Relaxed structures from a DFT study of SiMe3(NMe2) adsorbed on bare bixbyite Y2O3(111)

They can include metastable forms and reference structures, such as a clean host or a free molecule. Learned potentials proposed many of the starting structures, and made any amorphous part.

A slab (C5H15NO72SiY48), relaxed in r2SCAN+rVV10 with the first 40 atoms held:
142
Lattice="14.9658 0 0 -7.4829 12.9608 0 0 0 29" pbc="T T F"
O -0.028 6.558 5
O -1.793 9.699 5
O 1.81 9.658 5.001
O 3.585 6.307 5.317
O -3.818 6.697 5.316
O 0.222 12.912 5.317
O 9.199 3.11 5.449
O 7.665 6.412 5.45
O 10.955 0.029 5.457
O 5.573 3.434 5.451
O 2.027 3.454 5.459
O 9.457 9.473 5.458
Y 7.277 2.026 5.811
Y 9.565 5.29 5.811
Y 5.596 5.64 5.811
Y -0.003 8.639 5.75
Y -1.866 5.791 5.893
Y 3.393 8.45 5.894
Y -1.538 11.675 5.894
Y 11.103 2.109 6.04
Y 3.754 2.286 6.041
Y 1.62 5.535 6.039
Y 7.582 8.562 6.041
Y -3.504 8.785 6.039
Y 1.873 11.597 6.039
Y 0.318 2.337 6.259
Y -5.621 11.512 6.259
Y 5.294 12.068 6.259
O 1.976 0.774 6.368
O 13.301 1.325 6.368
O 7.161 10.857 6.368
O 5.379 0.816 6.641
O 11.563 4.25 6.64
O 5.496 7.889 6.642
O -0.355 4.382 6.806
O 3.86 10.463 6.805
O -3.515 11.072 6.805
O -1.696 7.598 7.076
O 1.743 7.694 7.076
O -0.058 10.624 7.076
O 7.555 2.282 7.978
O 5.684 5.271 7.975
O 9.207 5.4 7.978
O 10.996 1.898 8.213
O 3.625 2.481 8.213
O 7.819 8.575 8.214
O 0.292 2.113 8.442
O 2.003 5.126 8.36
O -4.045 8.651 8.36
O -5.804 11.646 8.44
O 2.034 12.139 8.358
O 5.506 12.156 8.439
Y 2.135 0.872 8.831
Y 5.576 1.339 8.807
Y 13.137 1.411 8.828
Y 11.012 4.16 8.806
Y 5.851 7.455 8.806
Y 7.168 10.667 8.837
Y -0.007 4.338 9.028
Y 7.48 4.318 9.015
Y -3.743 10.792 9.015
Y 3.736 10.796 9.016
Y 9.109 1.182 9.223
Y 3.947 4.479 9.214
Y 1.816 7.229 9.211
Y 9.385 7.3 9.22
Y -2.123 7.748 9.209
Y 0.306 10.93 9.2
O -0.294 6.522 9.623
O 1.974 9.453 9.584
O -1.688 9.941 9.595
O -2.015 3.504 9.677
O 5.444 9.46 9.685
O -3.44 12.941 9.681
O 7.139 0.07 9.818
O 11.333 6.152 9.817
O 3.972 6.735 9.808
O 5.754 3.236 10.054
O 9.283 3.365 10.058
O 7.406 6.353 10.056
O 13.215 0.939 10.959
O 1.686 1.024 10.96
O 7.528 10.971 10.967
O 0.344 4.253 11.25
O -3.977 10.526 11.232
O 3.622 11.128 11.234
O 9.461 0.746 11.396
O 3.396 4.379 11.38
O 9.574 7.822 11.39
O 1.683 7.333 11.597
O 0.307 10.752 11.635
O -1.972 7.86 11.696
Y 2.175 9.531 11.773
Y -1.871 10.082 11.77
Y -0.292 6.293 11.87
Y 7.373 0.076 11.986
Y -1.634 3.096 11.973
Y 11.203 6.353 11.984
Y 3.849 6.528 11.976
Y 5.595 9.994 12.003
Y -3.985 12.806 11.998
Y 11.563 0.182 12.138
Y 1.861 2.837 12.122
Y 9.011 9.918 12.141
Y 9.364 2.997 12.223
Y 5.392 3.349 12.217
Y 7.679 6.607 12.221
Y 7.477 12.953 12.287
O 7.293 2.227 12.589
O -2.061 5.165 12.567
O 9.383 5.204 12.595
O 5.754 5.525 12.591
O 3.99 8.604 12.617
O -1.98 12.116 12.595
O 3.809 1.938 12.722
O 11.374 2.323 12.727
O 7.251 8.682 12.727
O 0.021 2.078 13.041
O -5.698 11.893 13.042
O 5.662 11.936 13.043
H 0.419 9.412 13.723
H 2.268 5.192 13.799
H -2.065 7.816 14.16
H 2.521 6.891 14.299
H 0.134 4.086 14.402
C 1.987 5.965 14.534
N 0.537 6.179 14.507
H 1.971 8.964 14.514
C 0.896 9.119 14.666
H -1.21 5.064 14.948
C -0.13 4.955 15.015
C -1.802 7.828 15.223
H 0.784 9.974 15.339
Si 0.042 7.627 15.412
H 2.34 5.607 15.51
H -2.118 8.785 15.648
H -2.365 7.039 15.725
H 0.169 4.735 16.048
C 0.528 7.48 17.207
H 1.61 7.399 17.332
H 0.067 6.615 17.687
H 0.204 8.369 17.755

A slab (C5H15NO72SiY48), relaxed in r2SCAN+rVV10 with the first 40 atoms held:
142
Lattice="14.9658 0 0 -7.4829 12.9608 0 0 0 29" pbc="T T F"
O -0.028 6.558 5
O -1.793 9.699 5
O 1.81 9.658 5.001
O 3.585 6.307 5.317
O -3.818 6.697 5.316
O 0.222 12.912 5.317
O 9.199 3.11 5.449
O 7.665 6.412 5.45
O 10.955 0.029 5.457
O 5.573 3.434 5.451
O 2.027 3.454 5.459
O 9.457 9.473 5.458
Y 7.277 2.026 5.811
Y 9.565 5.29 5.811
Y 5.596 5.64 5.811
Y -0.003 8.639 5.75
Y -1.866 5.791 5.893
Y 3.393 8.45 5.894
Y -1.538 11.675 5.894
Y 11.103 2.109 6.04
Y 3.754 2.286 6.041
Y 1.62 5.535 6.039
Y 7.582 8.562 6.041
Y -3.504 8.785 6.039
Y 1.873 11.597 6.039
Y 0.318 2.337 6.259
Y -5.621 11.512 6.259
Y 5.294 12.068 6.259
O 1.976 0.774 6.368
O 13.301 1.325 6.368
O 7.161 10.857 6.368
O 5.379 0.816 6.641
O 11.563 4.25 6.64
O 5.496 7.889 6.642
O -0.355 4.382 6.806
O 3.86 10.463 6.805
O -3.515 11.072 6.805
O -1.696 7.598 7.076
O 1.743 7.694 7.076
O -0.058 10.624 7.076
O 7.556 2.279 7.978
O 5.684 5.27 7.974
O 9.205 5.397 7.975
O 10.995 1.896 8.212
O 3.626 2.481 8.213
O 7.818 8.578 8.21
O 0.292 2.115 8.442
O 1.998 5.126 8.361
O -4.044 8.656 8.356
O -5.802 11.649 8.44
O 2.034 12.136 8.359
O 5.505 12.155 8.438
Y 2.135 0.876 8.834
Y 5.578 1.338 8.809
Y 13.138 1.41 8.826
Y 11.011 4.159 8.805
Y 5.848 7.455 8.804
Y 7.17 10.669 8.833
Y -0.009 4.339 9.033
Y 7.48 4.318 9.015
Y -3.741 10.795 9.017
Y 3.737 10.795 9.016
Y 9.11 1.18 9.225
Y 3.946 4.478 9.212
Y 1.812 7.225 9.214
Y 9.382 7.302 9.209
Y -2.126 7.752 9.206
Y 0.309 10.927 9.201
O -0.299 6.528 9.632
O 1.973 9.447 9.589
O -1.684 9.942 9.599
O -2.014 3.501 9.672
O 5.448 9.463 9.68
O -3.439 12.944 9.682
O 7.141 0.064 9.822
O 11.33 6.156 9.802
O 3.965 6.737 9.799
O 7.404 6.355 10.05
O 5.755 3.234 10.053
O 9.284 3.364 10.059
O 13.217 0.937 10.957
O 1.689 1.035 10.963
O 7.536 10.976 10.962
O -3.972 10.529 11.232
O 3.625 11.129 11.232
O 0.341 4.261 11.258
O 9.464 0.747 11.395
O 3.401 4.378 11.376
O 9.568 7.828 11.374
O 1.678 7.319 11.635
O -1.989 7.862 11.7
O 0.315 10.741 11.657
Y 2.185 9.525 11.776
Y -1.866 10.082 11.775
Y -0.319 6.301 11.881
Y 7.38 0.073 11.992
Y -1.63 3.087 11.967
Y 11.191 6.359 11.965
Y 3.862 6.525 11.974
Y 5.609 10.002 11.991
Y -3.981 12.812 11.998
Y 11.566 0.181 12.14
Y 1.862 2.845 12.132
Y 9.017 9.924 12.137
Y 9.367 2.998 12.224
Y 5.394 3.348 12.217
Y 7.68 6.614 12.214
Y 7.483 12.958 12.29
O -2.09 5.152 12.532
O 7.297 2.225 12.589
O 9.379 5.209 12.592
O 5.765 5.525 12.584
O 4.022 8.602 12.588
O -1.977 12.12 12.591
O 3.811 1.942 12.729
O 11.377 2.319 12.732
O 7.26 8.689 12.731
O 0.023 2.079 13.045
O -5.693 11.897 13.041
O 5.668 11.938 13.043
H 2.418 5.49 13.78
H 0.767 9.036 13.915
H 2.514 9.004 14.37
H 3.652 6.485 14.641
H -2.233 6.752 14.575
H -1.306 4.631 14.677
C 2.703 5.947 14.737
N -0.173 6.401 14.69
C 1.485 8.842 14.72
H 0.428 4.354 14.777
H -1.257 8.222 14.785
C -0.381 5 15.121
C -1.361 7.175 15.079
Si 1.33 7.077 15.334
H 2.877 5.122 15.431
H 1.273 9.564 15.511
H -0.452 4.917 16.214
H -1.544 7.136 16.162
C 1.349 7.096 17.2
H 1.264 6.096 17.628
H 2.293 7.523 17.552
H 0.546 7.712 17.611

A slab (C5H15NO72SiY48), relaxed in r2SCAN+rVV10 with the first 40 atoms held:
142
Lattice="14.9658 0 0 -7.4829 12.9608 0 0 0 29" pbc="T T F"
O -0.028 6.558 5
O -1.793 9.699 5
O 1.81 9.658 5.001
O 3.585 6.307 5.317
O -3.818 6.697 5.316
O 0.222 12.912 5.317
O 9.199 3.11 5.449
O 7.665 6.412 5.45
O 10.955 0.029 5.457
O 5.573 3.434 5.451
O 2.027 3.454 5.459
O 9.457 9.473 5.458
Y 7.277 2.026 5.811
Y 9.565 5.29 5.811
Y 5.596 5.64 5.811
Y -0.003 8.639 5.75
Y -1.866 5.791 5.893
Y 3.393 8.45 5.894
Y -1.538 11.675 5.894
Y 11.103 2.109 6.04
Y 3.754 2.286 6.041
Y 1.62 5.535 6.039
Y 7.582 8.562 6.041
Y -3.504 8.785 6.039
Y 1.873 11.597 6.039
Y 0.318 2.337 6.259
Y -5.621 11.512 6.259
Y 5.294 12.068 6.259
O 1.976 0.774 6.368
O 13.301 1.325 6.368
O 7.161 10.857 6.368
O 5.379 0.816 6.641
O 11.563 4.25 6.64
O 5.496 7.889 6.642
O -0.355 4.382 6.806
O 3.86 10.463 6.805
O -3.515 11.072 6.805
O -1.696 7.598 7.076
O 1.743 7.694 7.076
O -0.058 10.624 7.076
O 7.551 2.281 7.977
O 5.674 5.272 7.978
O 9.2 5.393 7.973
O 10.997 1.896 8.213
O 3.624 2.484 8.214
O 7.813 8.576 8.212
O 0.289 2.111 8.439
O 2.006 5.126 8.358
O -4.05 8.661 8.358
O -5.8 11.646 8.443
O 2.032 12.133 8.358
O 5.504 12.159 8.441
Y 2.133 0.872 8.829
Y 5.576 1.34 8.806
Y 13.134 1.414 8.836
Y 11.009 4.162 8.806
Y 5.847 7.458 8.807
Y 7.171 10.669 8.834
Y -0.006 4.322 9.017
Y 7.477 4.318 9.014
Y -3.725 10.792 9.033
Y 3.736 10.802 9.015
Y 9.11 1.179 9.217
Y 3.946 4.476 9.223
Y 1.824 7.225 9.198
Y 9.382 7.297 9.208
Y -2.141 7.771 9.212
Y 0.292 10.923 9.207
O -0.29 6.524 9.587
O 1.972 9.443 9.596
O -1.682 9.951 9.621
O -2.016 3.511 9.685
O 5.444 9.464 9.682
O -3.444 12.947 9.678
O 7.141 0.067 9.812
O 11.325 6.148 9.806
O 3.963 6.74 9.821
O 7.398 6.352 10.049
O 5.75 3.234 10.059
O 9.278 3.364 10.053
O 1.684 1.04 10.958
O 13.219 0.951 10.966
O 7.531 10.978 10.963
O 0.337 4.26 11.235
O 3.622 11.138 11.231
O -3.963 10.523 11.259
O 9.466 0.754 11.389
O 3.393 4.388 11.395
O 9.56 7.823 11.36
O -1.996 7.84 11.601
O 1.658 7.315 11.664
O 0.322 10.75 11.679
Y -0.332 6.313 11.768
Y 2.186 9.535 11.768
Y -1.857 10.071 11.868
Y 7.379 0.082 11.977
Y -1.629 3.116 12.003
Y 11.195 6.359 11.981
Y 3.854 6.531 11.99
Y 5.603 10.004 11.999
Y -3.985 12.82 11.974
Y 11.566 0.194 12.139
Y 1.854 2.85 12.136
Y 9.013 9.918 12.13
Y 9.36 3.001 12.218
Y 5.391 3.349 12.223
Y 7.68 6.613 12.212
Y 14.961 0.002 12.286
O 7.294 2.228 12.595
O -2.037 5.202 12.614
O 9.377 5.207 12.583
O 5.756 5.528 12.589
O 4.002 8.611 12.586
O -1.984 12.161 12.573
O 3.802 1.944 12.726
O 11.372 2.336 12.726
O 7.257 8.688 12.733
O 0.019 2.083 13.041
O -5.693 11.898 13.043
O 5.665 11.945 13.041
H -3.992 8.459 13.49
H 0.22 8.336 13.771
H -1.214 7.412 14.287
H 0.358 10.692 14.32
C -3.951 8.145 14.542
C -0.583 8.275 14.522
N -1.375 9.513 14.514
H -3.563 7.122 14.604
H -4.176 11.347 14.728
H 9.995 8.132 14.934
H -1.073 11.565 14.871
C -0.525 10.629 14.966
H -0.1 8.096 15.491
Si -2.867 9.354 15.485
C -3.721 10.986 15.656
H -0.179 10.494 16
H -3.066 11.767 16.044
H -4.54 10.866 16.372
H -2.02 7.634 17.091
C -2.457 8.633 17.158
H -1.765 9.268 17.716
H -3.369 8.55 17.755
